Relaxed structures from a DFT study of these cases:
- an O vacancy with added 2 H near the interface of amorphous Al2O3 on amorphous SiO2
- an O vacancy near the interface of amorphous Al2O3 on amorphous SiO2

They can include metastable forms and reference structures, such as a clean host or a free molecule. Learned potentials proposed many of the starting structures, and made any amorphous part.

A periodic cell (Al52H2O147Si35, charge +4), relaxed in r2SCAN:
236
Lattice="11 0 0 0 11 0 0 0 24.3453" pbc="T T T"
Al 5.398 0.987 0.064
Al 2.521 2.863 0.063
O 2.871 6.306 0.126
Si 7.14 7.402 0.229
O 4.155 8.694 0.276
O 1.06 1.932 0.371
Si 8.945 5.147 0.42
O 4.087 2.115 0.483
Al 6.048 4.788 0.558
O 2.289 10.251 0.561
Al 0.798 0.196 0.731
Al 10.553 2.811 0.847
Al 9.885 7.734 1.141
O 7.705 4.345 1.185
O 6.08 6.526 1.159
O 9.53 1.518 1.263
O 8.118 8.269 1.25
Al 3.791 10.04 1.47
O 1.824 7.913 1.631
O 5.172 0.127 1.669
O 2.656 3.721 1.691
O 9.597 6.024 1.677
Al 2.421 6.258 1.858
Al 4.19 2.935 2.121
O 5.476 4.077 2.065
O 10.955 3.599 2.403
O 0.588 10.816 2.504
Al 8.531 1.238 2.598
O 10.51 8.47 2.556
Al 7.483 9.045 2.833
Al 1.255 9.149 2.774
O 7.532 10.794 2.81
Al 5.474 6.739 2.867
Al 7.162 4.064 2.985
Al 10.326 5.14 3.041
O 7.1 2.231 3.119
Al 1.571 3.656 3.127
O 1.323 5.549 3.114
O 3.735 6.423 3.094
O 5.908 8.385 3.078
O 3.065 9.815 3.072
Al 5.941 0.801 3.18
O 4.399 1.894 3.549
O 8.78 4.337 3.793
Al 0.305 0.814 3.907
O 1.611 1.973 3.87
O 6.389 5.583 3.931
O 9.6 1.325 4.042
O 8.461 8.418 4.18
O 2.884 3.99 4.324
Al 10.22 7.959 4.267
O 10.194 6.234 4.419
O 0.94 8.578 4.473
Al 2.948 5.715 4.583
Al 3.842 10.257 4.552
O 5.538 10.76 4.625
Al 3.139 2.265 4.874
Al 9.143 5.158 5.417
O 2.989 0.476 5.541
Al 9.462 2.32 5.486
O 3.523 8.792 5.544
O 0.233 10.856 5.51
O 10.945 3.225 5.586
Al 6.166 5.912 5.695
O 4.293 5.751 5.774
Al 7.922 8.151 5.856
Al 1.844 8.319 5.894
O 7.994 6.332 6.112
O 1.885 6.588 6.095
Al 6.467 10.963 6.131
O 8.469 3.604 6.228
O 6.11 7.682 6.277
O 7.936 9.957 6.284
O 9.832 8.29 6.377
O 6.545 1.585 6.538
Al 9.706 10.337 6.489
Al 1.621 0.139 6.564
O 3.364 2.927 6.575
O 9.501 1.152 6.831
O 6.017 4.489 6.835
Al 4.697 8.528 6.771
O 10.31 5.456 6.882
Al 7.034 3.095 7.053
Al 4.256 4.451 7.077
Al 10.979 3.884 7.156
O 5.436 10.044 7.247
O 1.714 9.472 7.36
Al 1.756 5.956 7.737
Al 9.715 6.864 7.745
O 1.309 1.368 7.795
O 1.52 4.234 7.909
Al 2.583 2.779 8.232
Al 10.538 1.234 8.331
O 3.445 5.92 8.319
O 10.124 10.387 8.295
O 10.157 3.028 8.537
O 3.938 8.446 8.494
O 4.266 3.499 8.732
O 8.558 8.017 8.703
O 0.456 6.773 8.769
O 7.239 3.215 8.894
Al 5.758 9.878 8.939
O 8.749 5.636 8.994
Al 2.41 9.294 8.987
Al 8.831 3.91 9.245
Al 8.796 9.687 9.16
Al 4.574 6.822 9.31
O 7.322 10.594 9.334
O 5.982 5.667 9.513
Al 7.481 6.775 9.511
Al 5.696 3.854 9.63
O 5.025 0.309 9.701
O 6.027 8.195 9.726
O 2.004 2.652 9.985
O 2.457 10.721 10.019
O 10.879 0.977 10.257
O 2.006 8.079 10.397
Al 6.63 0.946 10.476
Al 0.593 6.949 10.516
Al 1.618 1.137 10.812
O 8.305 1.438 10.873
H 10.415 4.498 10.889
O 9.327 10.006 10.913
O 9.557 4.065 10.989
O 5.854 2.729 11.09
O 4.285 6.88 11.136
Al 4.086 10.899 11.13
Si 9.616 0.631 11.253
Al 1.802 3.772 11.329
O 7.607 7.112 11.293
O 10.242 7.683 11.309
H 9.921 9.287 11.263
Al 5.87 7.869 11.542
Si 3.13 7.949 11.627
O 4.082 9.223 11.645
O 1.082 5.523 11.692
O 5.879 0.106 11.925
O 3.387 3.985 11.86
O 2.978 0.866 12.136
Si 8.955 7.298 12.247
O 0.891 2.553 12.282
O 7.434 4.236 12.362
Si 8.986 4.372 12.576
Si 6.25 3.197 12.654
O 10.114 0.782 12.764
O 9.317 5.882 12.909
O 2.275 7.517 12.902
O 6.058 8.259 13.167
O 8.669 8.454 13.298
Si 10.769 2.126 13.436
Si 3.617 3.944 13.448
Si 1.57 6.136 13.406
Si 6.136 0.412 13.529
O 6.739 1.92 13.5
O 9.712 3.345 13.524
O 5.22 4.061 13.546
Si 3.201 0.992 13.807
O 2.658 5.131 14.012
O 4.648 0.377 14.149
O 3.147 2.566 14.15
Si 7.262 8.766 14.11
O 7.15 10.394 14.219
O 0.389 6.405 14.412
O 2.054 0.124 14.49
O 0.202 1.81 14.918
O 7.297 7.991 15.474
Si 1.029 0.618 15.683
Si 10.884 6.499 16.027
O 0.097 10.427 16.15
O 9.638 5.497 16.272
O 10.397 8.006 16.315
O 1.883 1.239 16.853
O 1.158 6.099 16.896
Si 6.875 7.904 17.049
O 5.388 7.301 17.133
Si 10.658 9.311 17.257
O 1.671 3.664 17.625
O 6.976 9.453 17.565
O 8.195 1.15 17.655
Si 8.816 5.498 17.713
O 7.765 6.724 17.685
O 3.167 8.271 17.838
O 8.213 3.984 17.892
O 3.43 5.639 17.999
Si 1.874 5.205 18.052
O 9.397 9.854 18.071
Si 1.88 2.174 18.176
Si 4.195 7.063 18.18
Si 7.976 10.595 18.227
O 0.736 8.962 18.378
Si 8.029 2.515 18.605
O 9.849 6 18.845
O 3.309 2.001 18.902
Si 2.231 8.977 18.948
O 0.748 1.646 19.225
O 6.537 2.301 19.227
O 2.686 10.488 19.175
O 1.217 5.378 19.524
O 4.692 7.155 19.731
O 7.395 10.848 19.724
Si 3.362 0.737 19.929
O 9.081 2.452 19.851
O 4.874 0.379 20.228
Si 6.348 1.008 20.212
Si 10.763 5.756 20.166
O 2.373 8.114 20.306
Si 0.805 1.299 20.835
O 9.909 4.683 21.003
Si 3.697 7.471 20.984
O 2.393 1.11 21.199
Si 9.647 3.135 21.222
O 10.995 6.905 21.239
O 10.974 0.006 21.303
O 0.095 2.514 21.623
O 6.566 1.486 21.715
O 3.399 6.162 21.868
O 4.379 8.573 21.956
O 9.813 8.929 22.166
O 8.595 2.908 22.434
Si 10.972 7.845 22.54
Si 10.042 10.474 22.538
O 8.654 0.284 22.671
Si 7.729 1.592 22.817
O 1.47 8.361 22.867
O 2.524 4.021 23.175
Si 3.458 5.321 23.24
Si 5.063 9.126 23.277
O 5.119 10.703 23.319
O 6.484 8.369 23.512
O 4.981 4.877 23.598
O 8.01 6.194 23.892
O 10.49 7.237 23.977
O 10.72 10.461 23.998
O 6.929 1.756 24.22
O 10.048 4.165 24.227
Al 2.359 8.336 24.316

A periodic cell (Al52H2O147Si35, charge +4), relaxed in r2SCAN:
236
Lattice="11 0 0 0 11 0 0 0 24.3453" pbc="T T T"
Al 5.405 1.009 0.086
Al 2.544 2.895 0.07
O 2.899 6.341 0.119
Si 7.159 7.438 0.205
O 4.177 8.731 0.29
O 1.077 1.963 0.357
Si 8.97 5.194 0.4
O 4.111 2.151 0.491
Al 6.07 4.819 0.553
O 2.312 10.291 0.562
Al 0.811 0.231 0.732
Al 10.572 2.85 0.833
O 6.11 6.558 1.143
Al 9.897 7.79 1.13
O 9.554 1.55 1.243
O 7.73 4.378 1.153
O 8.129 8.322 1.219
Al 3.808 10.069 1.491
O 1.85 7.96 1.63
O 5.179 0.165 1.691
O 2.688 3.76 1.69
O 9.604 6.079 1.656
Al 2.443 6.301 1.844
Al 4.219 2.974 2.128
O 5.507 4.117 2.067
O 10.98 3.634 2.387
O 10.519 8.525 2.545
O 0.607 10.859 2.503
Al 8.562 1.272 2.587
Al 7.479 9.091 2.802
Al 1.266 9.192 2.771
O 7.549 10.838 2.8
Al 5.498 6.775 2.85
Al 7.203 4.102 2.964
Al 10.371 5.202 2.999
O 5.902 8.433 3.035
O 7.137 2.273 3.115
Al 1.594 3.694 3.115
O 1.33 5.589 3.073
O 3.759 6.454 3.079
O 3.071 9.865 3.086
Al 5.966 0.849 3.192
O 4.434 1.955 3.569
O 8.824 4.395 3.739
O 1.664 2.006 3.834
Al 0.355 0.855 3.914
O 6.435 5.634 3.921
O 9.64 1.348 4.027
O 8.442 8.449 4.144
O 2.878 4.044 4.338
Al 10.217 8.021 4.259
O 10.212 6.293 4.379
O 0.939 8.643 4.465
Al 2.974 5.769 4.577
Al 3.852 10.316 4.562
O 5.555 10.798 4.628
Al 3.153 2.32 4.887
Al 9.167 5.203 5.359
Al 9.52 2.333 5.476
O 3.524 8.835 5.536
O 0.28 10.924 5.536
O 3.01 0.534 5.562
O 0.039 3.159 5.615
O 4.335 5.78 5.748
Al 6.194 5.942 5.682
Al 7.921 8.212 5.826
Al 1.842 8.377 5.885
O 1.926 6.629 6.014
Al 6.469 0.003 6.148
O 8.507 3.636 6.132
O 8.055 6.389 6.127
O 6.125 7.707 6.25
O 9.85 8.356 6.283
O 7.945 10.002 6.275
O 6.539 1.629 6.539
Al 9.726 10.382 6.465
Al 1.66 0.197 6.613
O 3.366 2.976 6.598
Al 4.703 8.547 6.745
O 9.495 1.185 6.829
O 6.051 4.515 6.82
O 10.367 5.463 6.796
Al 7.105 3.131 7.004
Al 0.02 3.899 7.149
Al 4.279 4.49 7.054
O 5.436 10.055 7.231
O 1.749 9.512 7.377
Al 9.705 6.892 7.602
Al 1.764 6.011 7.658
O 1.345 1.409 7.876
O 1.542 4.295 7.935
Al 10.533 1.26 8.339
Al 2.604 2.851 8.296
O 3.469 6.003 8.251
O 10.105 10.409 8.271
O 10.194 3.053 8.517
O 0.464 7.005 8.522
O 3.978 8.523 8.545
O 8.529 8.039 8.595
O 4.282 3.577 8.74
O 7.333 3.267 8.813
O 8.842 5.679 8.916
Al 5.649 9.81 8.941
Al 2.37 9.277 9.037
Al 8.733 9.707 9.074
Al 8.905 3.955 9.279
Al 4.605 6.838 9.293
O 7.23 10.557 9.296
Al 7.544 6.768 9.447
Al 5.797 3.86 9.509
O 6.028 5.674 9.472
O 4.92 0.221 9.729
O 6.044 8.15 9.748
O 2.125 2.71 10.15
O 2.352 10.688 10.106
O 10.829 0.991 10.254
Al 0.475 6.933 10.272
O 1.985 7.942 10.418
Al 6.556 0.86 10.457
H 10.605 4.826 10.816
O 0.591 5.217 10.793
O 9.299 9.943 10.826
Al 1.57 1.156 10.874
O 8.224 1.332 10.882
O 5.898 2.687 10.94
O 9.4 4.073 10.975
O 4.308 6.842 11.122
Si 9.559 0.556 11.222
H 9.881 9.196 11.153
Al 3.996 10.833 11.182
O 7.664 7.003 11.258
O 10.242 7.648 11.266
Al 1.468 3.786 11.388
Al 5.962 7.673 11.522
Si 3.097 7.838 11.671
O 3.869 9.205 11.778
O 5.778 0.085 11.937
O 2.985 0.923 12.189
Si 9.001 7.22 12.244
O 0.779 2.4 12.278
Si 6.136 3.164 12.513
O 7.279 4.282 12.522
Si 8.886 4.324 12.501
O 10.015 0.653 12.755
O 2.222 4.598 12.815
O 9.339 5.809 12.933
O 4.796 3.957 12.962
O 2.372 7.23 12.96
O 6.06 8.215 13.107
O 8.663 8.399 13.265
Si 10.613 2.024 13.421
Si 6.047 0.389 13.529
O 6.519 1.952 13.497
O 9.562 3.238 13.455
Si 3.469 3.978 13.843
Si 3.151 0.947 13.858
Si 2.031 5.978 13.928
Si 7.254 8.744 14.062
O 4.585 0.315 14.215
O 7.113 10.378 14.159
O 3.09 2.515 14.332
O 1.966 0.092 14.484
O 0.643 6.191 14.635
O 3.251 5.289 14.784
O 0.08 1.754 14.905
O 7.258 7.994 15.445
Si 0.936 0.589 15.674
Si 10.981 6.422 16.174
O 0.026 10.388 16.152
O 10.446 7.934 16.33
O 9.753 5.397 16.367
O 1.812 1.23 16.821
Si 6.903 7.863 17.035
O 1.21 6.142 17.144
O 5.437 7.209 17.169
Si 10.659 9.256 17.267
O 1.732 3.649 17.642
O 7.841 6.695 17.631
O 6.994 9.406 17.576
O 8.249 1.095 17.698
Si 8.863 5.45 17.761
O 3.219 8.217 17.825
O 8.241 3.944 17.935
O 9.403 9.763 18.114
Si 1.884 2.137 18.16
Si 1.924 5.149 18.211
O 3.478 5.596 18.189
Si 4.251 7.031 18.237
Si 7.996 10.537 18.259
O 0.78 8.955 18.354
Si 8.067 2.469 18.639
O 3.325 1.936 18.857
O 9.862 5.971 18.919
Si 2.273 8.935 18.922
O 0.758 1.614 19.213
O 6.565 2.255 19.233
O 2.745 10.437 19.159
O 1.202 5.206 19.659
O 7.402 10.799 19.749
O 4.767 7.221 19.772
Si 3.385 0.699 19.916
O 9.105 2.421 19.897
Si 6.374 0.978 20.237
Si 10.757 5.695 20.248
O 4.893 0.372 20.261
O 2.389 8.063 20.277
Si 0.825 1.308 20.831
Si 3.727 7.496 21
O 9.829 4.68 21.084
O 2.408 1.076 21.176
O 10.942 0.065 21.333
Si 9.676 3.111 21.264
O 0.045 6.859 21.285
O 0.175 2.575 21.589
O 6.615 1.486 21.726
O 3.443 6.176 21.866
O 4.349 8.627 21.974
O 9.869 8.92 22.14
O 8.692 2.804 22.508
Si 0.025 7.849 22.546
Si 10.047 10.459 22.559
O 8.616 0.182 22.727
O 1.517 8.389 22.85
Si 7.754 1.534 22.858
O 2.543 4.049 23.178
Si 3.482 5.345 23.244
Si 5.069 9.163 23.284
O 5.133 10.738 23.327
O 6.486 8.389 23.483
O 5.003 4.893 23.596
O 8.043 6.243 23.867
O 10.545 7.273 23.992
O 10.741 10.452 24.013
O 6.949 1.743 24.249
O 10.082 4.217 24.218
Al 2.381 8.391 24.316

A periodic cell (Al52H2O147Si35, charge +4), relaxed in r2SCAN:
236
Lattice="11 0 0 0 11 0 0 0 24.3453" pbc="T T T"
Al 5.518 1.105 0.013
Al 2.552 2.879 0.015
Si 7.139 7.552 0.111
O 4.002 9.028 0.129
O 0.998 2.066 0.193
O 3.13 6.157 0.25
Si 8.941 5.357 0.337
O 4.176 2.191 0.394
Al 6.035 4.921 0.473
O 2.176 10.667 0.528
Al 0.487 0.45 0.81
Al 10.599 3.008 0.77
O 7.696 4.495 1.032
Al 9.943 7.965 1.001
O 6.118 6.659 1.081
O 8.142 8.473 1.065
O 9.779 1.524 1.255
Al 3.728 10.35 1.386
O 1.895 8.221 1.465
O 5.223 0.27 1.637
O 9.535 6.26 1.598
O 2.667 3.569 1.711
Al 2.484 6.579 1.767
O 5.483 4.181 1.978
Al 4.257 2.965 2.055
O 0.023 3.745 2.334
O 10.596 8.592 2.468
O 0.592 0.022 2.58
Al 8.629 1.353 2.553
Al 7.515 9.165 2.66
Al 1.28 9.346 2.73
Al 7.185 4.154 2.826
Al 10.418 5.359 2.842
O 1.317 5.753 2.845
Al 5.536 6.859 2.798
O 7.619 10.911 2.755
O 7.154 2.327 2.971
O 5.957 8.509 3.013
O 3.049 10.106 2.991
Al 1.646 3.915 3.085
O 3.773 6.667 3.059
Al 6.024 0.895 3.152
O 8.834 4.454 3.473
O 4.414 2.034 3.567
O 6.455 5.641 3.842
O 8.515 8.435 3.905
Al 0.367 1.035 3.966
O 9.661 1.547 4.038
O 1.529 2.345 4.101
Al 10.29 8.047 4.189
O 2.972 4.314 4.351
O 10.252 6.278 4.388
O 1.007 8.689 4.389
Al 3.828 10.533 4.481
Al 3.153 6.025 4.619
O 5.558 10.885 4.594
Al 3.17 2.526 4.921
Al 9.168 4.995 5.1
O 3.561 8.965 5.306
O 0.302 0.065 5.513
O 3.014 0.704 5.537
Al 9.363 2.41 5.533
Al 6.387 5.93 5.611
Al 8.079 8.59 5.567
O 7.991 3.438 5.747
O 4.552 6.479 5.702
O 10.439 3.84 5.808
Al 1.94 8.502 5.804
O 6.606 7.733 5.913
O 2.008 6.744 6.021
Al 4.954 8.241 6.032
O 9.828 8.62 6.029
O 7.937 10.289 6.055
O 8.24 6.009 6.215
Al 6.304 10.978 6.232
Al 9.735 10.501 6.423
Al 1.682 0.304 6.587
O 3.29 3.139 6.629
O 5.828 4.563 6.695
O 9.56 1.305 6.848
O 6.125 1.54 6.824
Al 6.801 3.078 6.955
O 5.38 9.66 7.075
Al 4.188 4.537 7.322
O 1.802 9.618 7.254
Al 10.894 4.162 7.455
O 10.779 5.964 7.576
Al 9.12 6.548 7.644
Al 1.693 6.085 7.654
O 1.3 1.465 7.875
O 1.536 4.325 8.003
O 3.445 6.004 8.222
O 10.004 10.392 8.218
Al 10.49 1.265 8.412
Al 2.518 2.842 8.374
H 0.292 7.938 8.377
O 10.068 3.1 8.594
O 8.415 7.919 8.565
O 7.132 3.232 8.749
O 4.184 3.527 8.837
Al 5.44 9.612 8.84
O 1.067 7.661 8.899
O 3.801 8.524 8.945
O 8.509 5.49 8.961
Al 2.222 9.253 8.967
Al 8.67 9.618 9.134
O 7.08 10.401 9.102
Al 8.677 3.765 9.445
Al 4.479 6.859 9.442
O 5.856 5.599 9.496
Al 5.688 3.804 9.632
Al 7.344 6.72 9.591
O 4.825 0.098 9.671
O 5.975 8.057 9.772
O 2.218 10.559 10.146
O 10.777 0.969 10.234
O 2.073 2.649 10.2
Al 6.517 0.696 10.309
O 8.175 1.391 10.563
Al 0.533 6.912 10.629
H 10.571 4.761 10.816
O 0.569 5.124 10.786
O 9.128 9.947 10.784
Al 1.493 1.076 10.916
O 5.83 2.644 10.994
Si 9.412 0.481 11.108
O 9.325 4.072 11.052
O 10.021 7.44 11.104
Al 3.931 10.66 11.132
O 1.899 7.697 11.223
O 4.344 6.727 11.297
O 7.502 7 11.353
Al 1.467 3.734 11.481
Al 5.85 7.813 11.643
O 4.054 9.066 11.874
O 5.845 10.964 11.858
Si 3.233 7.692 12.074
O 2.941 0.76 12.16
Si 8.904 7.231 12.237
O 0.751 2.32 12.297
Si 6.113 3.07 12.567
O 7.245 4.197 12.606
Si 8.845 4.344 12.595
O 9.761 0.755 12.661
O 2.257 4.561 12.909
O 9.232 5.842 13.007
O 4.778 3.816 13.092
O 6.069 8.133 13.287
O 8.672 8.395 13.302
Si 10.519 1.987 13.39
Si 6.06 0.266 13.468
O 6.523 1.827 13.488
O 9.616 3.308 13.536
O 2.924 7.148 13.554
Si 3.121 0.749 13.821
Si 3.433 3.777 13.932
O 4.578 0.155 14.122
Si 2.184 5.871 14.184
Si 7.299 8.7 14.155
O 7.119 10.33 14.206
O 3.01 2.301 14.309
O 1.937 10.899 14.465
O 0.72 6.157 14.695
O 0.042 1.613 14.835
O 3.207 4.933 15.042
Si 0.894 0.467 15.614
O 7.381 7.992 15.567
O 10.921 10.326 16.123
Si 0.044 6.341 16.226
O 9.788 5.348 16.376
O 10.544 7.849 16.457
O 1.79 1.108 16.758
Si 6.963 7.784 17.126
O 1.26 5.967 17.187
O 5.506 7.088 17.218
Si 10.697 9.229 17.301
O 8.33 0.992 17.745
O 7.905 6.616 17.726
O 3.19 7.952 17.744
O 7.021 9.309 17.734
O 1.657 3.471 17.758
Si 8.924 5.367 17.779
O 8.327 3.85 17.914
Si 1.863 1.926 18.15
O 3.547 5.384 18.198
Si 4.281 6.846 18.231
O 9.452 9.658 18.212
Si 1.975 4.978 18.255
O 0.917 9.13 18.316
Si 8.051 10.451 18.348
Si 8.169 2.394 18.638
O 3.315 1.792 18.845
Si 2.399 8.851 18.823
O 9.94 5.817 18.952
O 3.185 10.23 19.008
O 0.788 1.23 19.17
O 6.664 2.234 19.232
O 1.305 5.128 19.722
O 4.741 7.125 19.773
O 7.483 10.785 19.84
Si 3.509 0.543 19.869
O 9.212 2.369 19.902
O 2.383 8.042 20.222
Si 6.488 1.009 20.288
Si 10.845 5.59 20.274
O 4.997 0.467 20.388
Si 0.898 1.094 20.808
Si 3.716 7.518 20.981
O 2.451 0.715 21.11
Si 9.893 2.994 21.244
O 9.96 4.582 21.173
O 0.092 6.819 21.251
O 0.44 2.527 21.382
O 10.915 0.061 21.559
O 6.825 1.606 21.734
O 4.336 8.76 21.834
O 3.417 6.284 21.95
O 9.829 8.83 22.159
Si 0.053 7.805 22.494
O 9.1 2.526 22.582
O 1.488 8.519 22.738
Si 9.998 10.333 22.68
O 8.55 -0.001 22.887
Si 7.911 1.48 22.901
O 2.619 4.04 23.132
Si 3.557 5.338 23.247
Si 5.008 9.307 23.164
O 5.218 10.874 23.22
O 5.119 4.888 23.416
O 6.368 8.465 23.436
O 8.05 6.393 23.764
O 10.657 7.234 23.965
O 10.04 4.351 24.192
Al 2.178 8.977 24.204
O 10.663 10.23 24.191
O 7.106 1.773 24.279

A periodic cell (Al52H2O147Si35, charge +4), relaxed in r2SCAN:
236
Lattice="11 0 0 0 11 0 0 0 24.3453" pbc="T T T"
Al 5.522 0.985 0.048
O 3.973 8.948 0.149
O 0.94 1.931 0.159
Si 7.154 7.462 0.207
O 3.11 5.973 0.258
Si 8.88 5.201 0.385
O 4.096 1.929 0.513
Al 6.002 4.817 0.55
O 2.123 10.542 0.601
Al 10.602 2.913 0.792
Al 0.442 0.343 0.868
Al 9.985 7.745 0.992
O 7.655 4.391 1.17
O 6.143 6.605 1.213
O 8.207 8.317 1.175
O 9.774 1.461 1.345
Al 3.708 10.302 1.404
O 1.87 8.055 1.46
O 2.522 3.409 1.588
O 5.324 10.994 1.599
O 9.521 6.076 1.656
Al 2.613 6.5 1.786
O 5.409 3.97 1.959
Al 4.089 2.863 2.187
O 10.963 3.762 2.357
O 10.604 8.422 2.43
Al 8.602 1.251 2.62
O 0.56 10.862 2.631
Al 1.312 9.205 2.746
Al 7.901 9.044 2.824
O 7.674 10.758 2.814
Al 7.019 3.962 2.948
Al 5.7 6.757 2.936
O 7.088 2.147 3.039
Al 1.611 3.733 3.037
Al 10.002 5.059 3.02
O 3.965 6.698 2.998
O 3.09 9.889 3.018
O 1.759 5.589 3.135
Al 5.965 0.671 3.151
O 4.377 1.642 3.483
O 6.554 8.133 3.592
O 8.603 4.315 3.766
O 3.323 3.823 3.91
O 6.169 5.355 3.933
Al 0.308 0.869 4.026
O 1.491 2.176 4.044
O 9.624 1.452 4.082
Al 10.426 7.82 4.13
Al 3.267 5.563 4.192
O 8.85 8.539 4.233
O 10.254 6.098 4.416
O 1.042 8.492 4.365
Al 3.773 10.262 4.585
O 5.537 10.582 4.568
Al 3.164 2.248 4.829
Al 7.456 8.085 5.33
Al 9.071 5.105 5.479
O 0.307 10.854 5.54
O 2.999 0.556 5.559
Al 9.36 2.363 5.57
O 3.273 8.883 5.614
O 10.612 3.6 5.735
O 4.099 5.684 5.719
Al 6.035 5.798 5.698
O 7.812 6.355 5.741
Al 1.456 8.465 6.064
Al 6.449 10.824 6.1
O 8.224 3.585 6.182
O 5.835 7.557 6.221
O 7.894 9.75 6.179
O 6.473 1.484 6.385
O 3.115 3.077 6.477
O 10.435 8.473 6.486
Al 9.69 10.235 6.494
Al 1.654 0.216 6.631
O 1.547 6.833 6.561
O 9.483 1.092 6.787
Al 4.471 8.479 6.777
O 5.853 4.424 6.903
Al 6.88 2.974 7.052
Al 4.08 4.492 7.082
O 9.841 5.578 7.242
O 5.364 9.946 7.184
Al 10.723 4.034 7.405
O 1.706 9.671 7.524
Al 10.139 7.255 7.747
O 1.212 1.459 7.804
Al 1.781 6.02 8.004
O 1.334 4.313 8.057
Al 2.392 2.829 8.163
O 3.502 5.883 8.345
O 10.01 10.358 8.328
Al 10.446 1.167 8.366
H 8.954 5.278 8.515
O 9.966 2.929 8.616
O 3.861 8.437 8.558
O 4.074 3.425 8.696
O 8.692 7.837 8.771
O 7.039 2.895 8.872
Al 5.733 9.845 8.871
O 0.462 6.796 8.996
Al 2.392 9.374 9.107
O 7.299 10.598 9.14
Al 8.763 9.6 9.307
O 8.49 5.163 9.397
Al 4.592 6.857 9.351
Al 5.586 3.835 9.476
O 5.928 5.631 9.501
O 5.007 0.328 9.562
Al 7.489 6.673 9.612
O 6.045 8.181 9.681
Al 8.729 3.369 9.835
O 1.923 2.686 10.074
O 2.46 10.813 10.105
Al 6.643 1.066 10.156
O 10.881 0.924 10.319
H 2.755 3.059 10.511
O 1.978 8.184 10.523
O 8.398 1.65 10.593
Al 0.546 7.054 10.735
O 5.739 2.76 10.942
Al 1.565 1.126 11
O 9.064 10.08 10.954
Al 4.16 0.014 11.072
Si 9.521 0.569 11.215
O 10.191 4.022 11.157
O 4.28 6.955 11.167
O 10.111 7.672 11.335
O 7.523 7.141 11.353
Al 1.074 3.89 11.524
Al 5.862 7.993 11.548
O 4.174 9.315 11.556
Si 3.169 8.069 11.682
O 5.988 0.255 11.762
O 2.878 3.983 11.784
O 7.745 4.001 11.854
O 1.075 5.77 11.944
O 3.098 1.009 12.102
Si 8.895 7.334 12.31
O 0.835 2.322 12.434
Si 6.336 3.299 12.38
Si 9.232 4.372 12.478
O 9.77 0.857 12.774
O 5.235 4.309 12.994
O 9.168 5.876 12.968
O 2.398 7.726 13.034
Si 3.621 4.077 13.216
O 6.021 8.422 13.17
Si 6.219 0.545 13.381
O 6.727 2.102 13.377
O 8.632 8.44 13.412
Si 10.598 2.028 13.529
Si 1.701 6.308 13.479
O 9.738 3.4 13.641
Si 3.324 1.143 13.761
O 4.747 0.451 14.04
O 2.866 5.307 13.959
O 3.389 2.724 14.081
Si 7.231 8.897 14.121
O 7.218 10.541 14.117
O 2.147 0.288 14.416
O 0.505 6.468 14.496
O 0.049 1.626 14.986
O 7.157 8.183 15.521
Si 1.096 0.561 15.65
Si 10.975 6.437 16.079
O 0.326 10.255 16.108
O 9.704 5.451 16.25
O 10.491 7.913 16.482
O 1.94 1.21 16.815
O 1.226 5.919 16.92
Si 6.873 7.917 17.094
O 5.42 7.234 17.232
Si 10.761 9.286 17.291
O 8.203 1.142 17.632
O 7.842 6.732 17.606
Si 8.844 5.468 17.655
O 7.004 9.421 17.73
O 1.569 3.509 17.824
O 8.199 3.97 17.815
O 3.076 7.985 17.839
O 3.498 5.414 18.028
O 9.468 9.907 17.994
Si 1.915 5.057 18.107
Si 1.876 1.991 18.226
Si 4.203 6.875 18.213
Si 8.038 10.597 18.25
O 0.785 9.05 18.494
Si 8.072 2.52 18.559
O 9.855 5.874 18.846
Si 2.309 8.871 18.944
O 3.308 1.883 18.96
O 3.024 10.299 19.05
O 0.798 1.23 19.203
O 6.604 2.322 19.238
O 1.277 5.372 19.562
O 9.186 2.49 19.764
O 4.668 7.012 19.77
O 7.542 10.905 19.775
Si 3.475 0.576 19.913
Si 10.796 5.696 20.148
Si 6.455 1.042 20.237
O 4.999 0.389 20.292
O 2.397 8.087 20.349
Si 0.875 1.083 20.845
Si 3.709 7.419 21.019
Si 9.832 3.057 21.147
O 10.018 4.636 21.08
O 10.983 6.931 21.134
O 2.445 0.768 21.183
O 0.333 2.493 21.398
O 10.948 10.986 21.581
O 6.704 1.571 21.722
O 4.428 8.587 21.894
O 3.373 6.172 21.968
O 9.73 8.82 22.238
O 8.924 2.656 22.431
Si 10.959 7.771 22.479
Si 9.973 10.332 22.705
Si 7.84 1.536 22.842
O 1.396 8.45 22.795
O 8.575 0.101 22.861
O 2.741 3.838 23.084
Si 3.581 5.199 23.241
Si 5.025 9.221 23.215
O 5.203 10.79 23.207
O 5.171 4.867 23.442
O 6.403 8.436 23.585
O 7.989 6.259 23.843
O 10.57 7.053 23.896
O 7.054 1.777 24.247
O 9.956 4.196 24.202
Al 2.161 8.874 24.229
O 10.604 10.185 24.22
Al 2.547 2.675 24.304
